Relaxed structures from a DFT study of CCHCH2CC adsorbed on Ir(111)

They can include metastable forms and reference structures, such as a clean host or a free molecule. Learned potentials proposed many of the starting structures, and made any amorphous part.

A slab (C5H3Ir96), relaxed in rev-vdW-DF2 with the first 64 atoms held:
104
Lattice="10.9144 0 0 -5.4572 9.4522 0 0 0 27.5" pbc="T T F"
Ir 1.364 0.788 6
Ir 4.093 0.788 6
Ir 6.822 0.788 6
Ir 9.55 0.788 6
Ir 0 3.151 6
Ir 2.729 3.151 6
Ir 5.457 3.151 6
Ir 8.186 3.151 6
Ir -1.364 5.514 6
Ir 1.364 5.514 6
Ir 4.093 5.514 6
Ir 6.822 5.514 6
Ir -2.729 7.877 6
Ir 0 7.877 6
Ir 2.729 7.877 6
Ir 5.457 7.877 6
Ir 0 0 8.228
Ir 2.729 0 8.228
Ir 5.457 0 8.228
Ir 8.186 0 8.228
Ir -1.364 2.363 8.228
Ir 1.364 2.363 8.228
Ir 4.093 2.363 8.228
Ir 6.822 2.363 8.228
Ir -2.729 4.726 8.228
Ir 0 4.726 8.228
Ir 2.729 4.726 8.228
Ir 5.457 4.726 8.228
Ir -4.093 7.089 8.228
Ir -1.364 7.089 8.228
Ir 1.364 7.089 8.228
Ir 4.093 7.089 8.228
Ir 0 1.575 10.456
Ir 2.729 1.575 10.456
Ir 5.457 1.575 10.456
Ir 8.186 1.575 10.456
Ir -1.364 3.938 10.456
Ir 1.364 3.938 10.456
Ir 4.093 3.938 10.456
Ir 6.822 3.938 10.456
Ir -2.729 6.301 10.456
Ir 0 6.301 10.456
Ir 2.729 6.301 10.456
Ir 5.457 6.301 10.456
Ir -4.093 8.665 10.456
Ir -1.364 8.665 10.456
Ir 1.364 8.665 10.456
Ir 4.093 8.665 10.456
Ir 1.364 0.788 12.684
Ir 4.093 0.788 12.684
Ir 6.822 0.788 12.684
Ir 9.55 0.788 12.684
Ir 0 3.151 12.684
Ir 2.729 3.151 12.684
Ir 5.457 3.151 12.684
Ir 8.186 3.151 12.684
Ir -1.364 5.514 12.684
Ir 1.364 5.514 12.684
Ir 4.093 5.514 12.684
Ir 6.822 5.514 12.684
Ir -2.729 7.877 12.684
Ir 0 7.877 12.684
Ir 2.729 7.877 12.684
Ir 5.457 7.877 12.684
Ir 0.008 0.021 14.924
Ir 5.463 0.013 14.898
Ir 8.198 0.003 14.897
Ir -1.355 2.37 14.912
Ir 1.375 2.357 14.904
Ir 4.105 2.363 14.878
Ir 6.82 2.361 14.897
Ir -2.717 4.711 14.91
Ir 0.001 4.711 14.891
Ir 2.727 4.701 14.925
Ir 5.46 4.709 14.902
Ir -1.358 7.083 14.888
Ir 1.37 7.081 14.906
Ir 4.097 7.085 14.892
Ir 6.819 7.084 14.901
Ir -2.72 9.445 14.896
Ir 2.77 1.473 17.105
Ir 8.163 1.537 17.087
Ir 6.852 3.951 17.075
Ir -2.727 6.302 17.078
Ir 0.016 6.33 17.076
Ir 2.746 6.304 17.08
Ir 5.457 6.294 17.08
Ir -4.084 8.625 17.078
Ir -1.342 8.605 17.063
Ir 1.385 8.657 17.086
Ir 4.112 8.668 17.08
Ir 0.059 1.524 17.236
Ir 5.521 1.548 17.201
Ir -1.45 3.984 17.199
Ir 1.404 3.963 17.153
Ir 4.108 3.992 17.181
C 4.126 2.409 18.401
C -0.246 3.289 18.516
C 0.963 2.78 18.834
C 3.173 1.762 19.25
H 3.516 0.849 19.749
C 1.949 2.422 19.89
H 2.225 3.334 20.451
H 1.491 1.715 20.601

A slab (C5H3Ir96), relaxed in rev-vdW-DF2 with the first 64 atoms held:
104
Lattice="10.9144 0 0 -5.4572 9.4522 0 0 0 27.5" pbc="T T F"
Ir 1.364 0.788 6
Ir 4.093 0.788 6
Ir 6.822 0.788 6
Ir 9.55 0.788 6
Ir 0 3.151 6
Ir 2.729 3.151 6
Ir 5.457 3.151 6
Ir 8.186 3.151 6
Ir -1.364 5.514 6
Ir 1.364 5.514 6
Ir 4.093 5.514 6
Ir 6.822 5.514 6
Ir -2.729 7.877 6
Ir 0 7.877 6
Ir 2.729 7.877 6
Ir 5.457 7.877 6
Ir 0 0 8.228
Ir 2.729 0 8.228
Ir 5.457 0 8.228
Ir 8.186 0 8.228
Ir -1.364 2.363 8.228
Ir 1.364 2.363 8.228
Ir 4.093 2.363 8.228
Ir 6.822 2.363 8.228
Ir -2.729 4.726 8.228
Ir 0 4.726 8.228
Ir 2.729 4.726 8.228
Ir 5.457 4.726 8.228
Ir -4.093 7.089 8.228
Ir -1.364 7.089 8.228
Ir 1.364 7.089 8.228
Ir 4.093 7.089 8.228
Ir 0 1.575 10.456
Ir 2.729 1.575 10.456
Ir 5.457 1.575 10.456
Ir 8.186 1.575 10.456
Ir -1.364 3.938 10.456
Ir 1.364 3.938 10.456
Ir 4.093 3.938 10.456
Ir 6.822 3.938 10.456
Ir -2.729 6.301 10.456
Ir 0 6.301 10.456
Ir 2.729 6.301 10.456
Ir 5.457 6.301 10.456
Ir -4.093 8.665 10.456
Ir -1.364 8.665 10.456
Ir 1.364 8.665 10.456
Ir 4.093 8.665 10.456
Ir 1.364 0.788 12.684
Ir 4.093 0.788 12.684
Ir 6.822 0.788 12.684
Ir 9.55 0.788 12.684
Ir 0 3.151 12.684
Ir 2.729 3.151 12.684
Ir 5.457 3.151 12.684
Ir 8.186 3.151 12.684
Ir -1.364 5.514 12.684
Ir 1.364 5.514 12.684
Ir 4.093 5.514 12.684
Ir 6.822 5.514 12.684
Ir -2.729 7.877 12.684
Ir 0 7.877 12.684
Ir 2.729 7.877 12.684
Ir 5.457 7.877 12.684
Ir 1.371 2.363 14.901
Ir 4.107 2.36 14.891
Ir 6.831 2.367 14.91
Ir 9.549 2.354 14.894
Ir -2.724 4.719 14.914
Ir 0 4.728 14.92
Ir 2.735 4.728 14.895
Ir 5.467 4.725 14.887
Ir -4.082 7.075 14.894
Ir -1.363 7.081 14.887
Ir 1.355 7.074 14.914
Ir 4.095 7.083 14.907
Ir -5.447 9.441 14.891
Ir -2.711 9.439 14.906
Ir 0.006 9.438 14.92
Ir 2.726 9.449 14.888
Ir 0.06 1.522 17.074
Ir 2.747 1.583 17.076
Ir 5.437 1.566 17.079
Ir -1.232 3.857 17.135
Ir 1.432 3.922 17.082
Ir 4.13 3.936 17.078
Ir 2.747 6.293 17.087
Ir 5.473 6.284 17.071
Ir -4.112 8.657 17.067
Ir 1.429 8.687 17.074
Ir 4.104 8.668 17.073
Ir 8.196 1.548 17.209
Ir 6.797 3.943 17.205
Ir 0.049 6.249 17.228
Ir -2.747 6.305 17.151
Ir -1.348 8.742 17.19
C 8.147 3.162 18.435
C -1.319 7.36 18.515
C -1.51 6.054 18.829
C -1.723 3.64 19.279
H -1.122 2.881 19.79
C -1.668 5.037 19.904
H -2.583 5.258 20.484
H -0.81 5.09 20.594

A slab (C5H3Ir96), relaxed in rev-vdW-DF2 with the first 64 atoms held:
104
Lattice="10.9144 0 0 -5.4572 9.4522 0 0 0 27.5" pbc="T T F"
Ir 1.364 0.788 6
Ir 4.093 0.788 6
Ir 6.822 0.788 6
Ir 9.55 0.788 6
Ir 0 3.151 6
Ir 2.729 3.151 6
Ir 5.457 3.151 6
Ir 8.186 3.151 6
Ir -1.364 5.514 6
Ir 1.364 5.514 6
Ir 4.093 5.514 6
Ir 6.822 5.514 6
Ir -2.729 7.877 6
Ir 0 7.877 6
Ir 2.729 7.877 6
Ir 5.457 7.877 6
Ir 0 0 8.228
Ir 2.729 0 8.228
Ir 5.457 0 8.228
Ir 8.186 0 8.228
Ir -1.364 2.363 8.228
Ir 1.364 2.363 8.228
Ir 4.093 2.363 8.228
Ir 6.822 2.363 8.228
Ir -2.729 4.726 8.228
Ir 0 4.726 8.228
Ir 2.729 4.726 8.228
Ir 5.457 4.726 8.228
Ir -4.093 7.089 8.228
Ir -1.364 7.089 8.228
Ir 1.364 7.089 8.228
Ir 4.093 7.089 8.228
Ir 0 1.575 10.456
Ir 2.729 1.575 10.456
Ir 5.457 1.575 10.456
Ir 8.186 1.575 10.456
Ir -1.364 3.938 10.456
Ir 1.364 3.938 10.456
Ir 4.093 3.938 10.456
Ir 6.822 3.938 10.456
Ir -2.729 6.301 10.456
Ir 0 6.301 10.456
Ir 2.729 6.301 10.456
Ir 5.457 6.301 10.456
Ir -4.093 8.665 10.456
Ir -1.364 8.665 10.456
Ir 1.364 8.665 10.456
Ir 4.093 8.665 10.456
Ir 1.364 0.788 12.684
Ir 4.093 0.788 12.684
Ir 6.822 0.788 12.684
Ir 9.55 0.788 12.684
Ir 0 3.151 12.684
Ir 2.729 3.151 12.684
Ir 5.457 3.151 12.684
Ir 8.186 3.151 12.684
Ir -1.364 5.514 12.684
Ir 1.364 5.514 12.684
Ir 4.093 5.514 12.684
Ir 6.822 5.514 12.684
Ir -2.729 7.877 12.684
Ir 0 7.877 12.684
Ir 2.729 7.877 12.684
Ir 5.457 7.877 12.684
Ir 5.452 -0.001 14.885
Ir -1.36 2.362 14.899
Ir 1.373 2.357 14.885
Ir 4.104 2.373 14.907
Ir 6.83 2.377 14.908
Ir -2.73 4.735 14.936
Ir 0.002 4.721 14.897
Ir 2.743 4.729 14.893
Ir 5.466 4.734 14.897
Ir -1.371 7.075 14.893
Ir 1.367 7.085 14.893
Ir 4.113 7.074 14.912
Ir 6.823 7.077 14.898
Ir -2.737 9.433 14.918
Ir 2.737 9.449 14.898
Ir 5.463 9.438 14.896
Ir 5.473 1.527 17.069
Ir 0.02 1.568 17.078
Ir 2.737 1.574 17.074
Ir 8.206 1.551 17.08
Ir -1.307 3.895 17.087
Ir 1.381 3.92 17.081
Ir 0.031 6.29 17.076
Ir 2.694 6.315 17.073
Ir -1.325 8.673 17.066
Ir 1.369 8.659 17.075
Ir 4.058 8.68 17.073
Ir 4.045 3.887 17.175
Ir 6.89 3.865 17.17
Ir 5.378 6.336 17.25
Ir -4.077 8.715 17.17
Ir -2.592 6.246 17.26
C 5.388 4.666 18.395
C -4.134 7.281 18.491
C -3.366 6.305 19.068
C 6.374 4.208 19.316
H 6.208 3.265 19.848
C 7.261 5.225 20.04
H -2.723 4.73 20.357
H 6.74 5.615 20.934

A slab (C5H3Ir96), relaxed in rev-vdW-DF2 with the first 64 atoms held:
104
Lattice="10.9144 0 0 -5.4572 9.4522 0 0 0 27.5" pbc="T T F"
Ir 1.364 0.788 6
Ir 4.093 0.788 6
Ir 6.822 0.788 6
Ir 9.55 0.788 6
Ir 0 3.151 6
Ir 2.729 3.151 6
Ir 5.457 3.151 6
Ir 8.186 3.151 6
Ir -1.364 5.514 6
Ir 1.364 5.514 6
Ir 4.093 5.514 6
Ir 6.822 5.514 6
Ir -2.729 7.877 6
Ir 0 7.877 6
Ir 2.729 7.877 6
Ir 5.457 7.877 6
Ir 0 0 8.228
Ir 2.729 0 8.228
Ir 5.457 0 8.228
Ir 8.186 0 8.228
Ir -1.364 2.363 8.228
Ir 1.364 2.363 8.228
Ir 4.093 2.363 8.228
Ir 6.822 2.363 8.228
Ir -2.729 4.726 8.228
Ir 0 4.726 8.228
Ir 2.729 4.726 8.228
Ir 5.457 4.726 8.228
Ir -4.093 7.089 8.228
Ir -1.364 7.089 8.228
Ir 1.364 7.089 8.228
Ir 4.093 7.089 8.228
Ir 0 1.575 10.456
Ir 2.729 1.575 10.456
Ir 5.457 1.575 10.456
Ir 8.186 1.575 10.456
Ir -1.364 3.938 10.456
Ir 1.364 3.938 10.456
Ir 4.093 3.938 10.456
Ir 6.822 3.938 10.456
Ir -2.729 6.301 10.456
Ir 0 6.301 10.456
Ir 2.729 6.301 10.456
Ir 5.457 6.301 10.456
Ir -4.093 8.665 10.456
Ir -1.364 8.665 10.456
Ir 1.364 8.665 10.456
Ir 4.093 8.665 10.456
Ir 1.364 0.788 12.684
Ir 4.093 0.788 12.684
Ir 6.822 0.788 12.684
Ir 9.55 0.788 12.684
Ir 0 3.151 12.684
Ir 2.729 3.151 12.684
Ir 5.457 3.151 12.684
Ir 8.186 3.151 12.684
Ir -1.364 5.514 12.684
Ir 1.364 5.514 12.684
Ir 4.093 5.514 12.684
Ir 6.822 5.514 12.684
Ir -2.729 7.877 12.684
Ir 0 7.877 12.684
Ir 2.729 7.877 12.684
Ir 5.457 7.877 12.684
Ir 8.196 0 14.896
Ir -1.36 2.37 14.896
Ir 1.354 2.364 14.874
Ir 4.1 2.356 14.874
Ir 6.828 2.374 14.885
Ir -2.727 4.742 14.89
Ir 0.006 4.74 14.901
Ir 2.75 4.705 14.913
Ir 5.455 4.707 14.924
Ir -4.077 7.087 14.918
Ir -1.365 7.107 14.916
Ir 1.369 7.09 14.904
Ir 4.106 7.077 14.899
Ir -5.44 9.437 14.922
Ir -2.724 9.445 14.896
Ir -0.001 9.447 14.902
Ir 2.635 1.574 17.046
Ir 5.625 1.526 17.104
Ir -0.017 1.586 17.068
Ir 8.23 1.589 17.084
Ir 1.337 3.947 17.068
Ir -1.355 3.957 17.075
Ir 6.885 3.98 17.072
Ir 0.057 6.299 17.093
Ir 2.755 6.265 17.088
Ir 5.417 6.255 17.093
Ir 1.407 8.636 17.083
Ir 4.086 8.647 17.08
Ir -2.698 6.276 17.196
Ir -4.185 8.685 17.237
Ir 4.114 3.883 17.271
Ir -1.292 8.734 17.339
C 4.184 2.112 18.365
C -2.68 7.786 18.455
C 3.57 0.88 18.753
C -3.435 8.55 19.377
C 2.732 0.344 19.885
H -4.179 8.077 20.026
H 2.025 1.116 20.233
H 3.372 0.065 20.745
